Relaxed structures from a DFT study of a free-standing (-111) film of 2 cation layers cut from monoclinic (P21/c) Hf0.5Zr0.5O2; Hf and Zr in alternate planes, in-plane lattice relaxed, with areas as cut, bare

They can include metastable forms, forms that only their symmetry keeps from distorting, and reference structures, such as a clean host or a free molecule. Many lattices were held, and may come from another functional. Learned potentials proposed many of the starting structures, and made any amorphous part.

A film (4 Hf, 16 O and 4 Zr atoms), relaxed in r2SCAN+rVV10 with the lattice free:
24
Lattice="6.5361 0.0297 0 3.1761 6.3693 0 0 0 19.7" pbc="T T F"
O 8.303 4.083 6.981
O 5.368 3.42 7.352
O 0.285 0.19 7.459
O 3.823 0.02 7.807
Zr 3.48 4.405 7.842
Hf 5.235 1.518 8.218
Zr 2.01 0.897 8.439
O 3.353 2.419 8.417
Hf 6.95 4.354 8.409
O 7.068 2.291 8.988
O 5.081 5.281 9.157
O 8.754 4.886 9.449
O 5.042 1.402 10.238
O 2.205 1.01 10.522
O 6.73 4.047 10.715
Hf 5.265 5.408 11.222
Zr 6.843 1.968 11.328
O 3.947 3.86 11.269
Zr 8.589 4.806 11.488
Hf 3.772 1.873 11.796
O 3.487 6.254 11.905
O 6.938 6.13 12.235
O 1.932 2.858 12.346
O 5.478 2.191 12.719
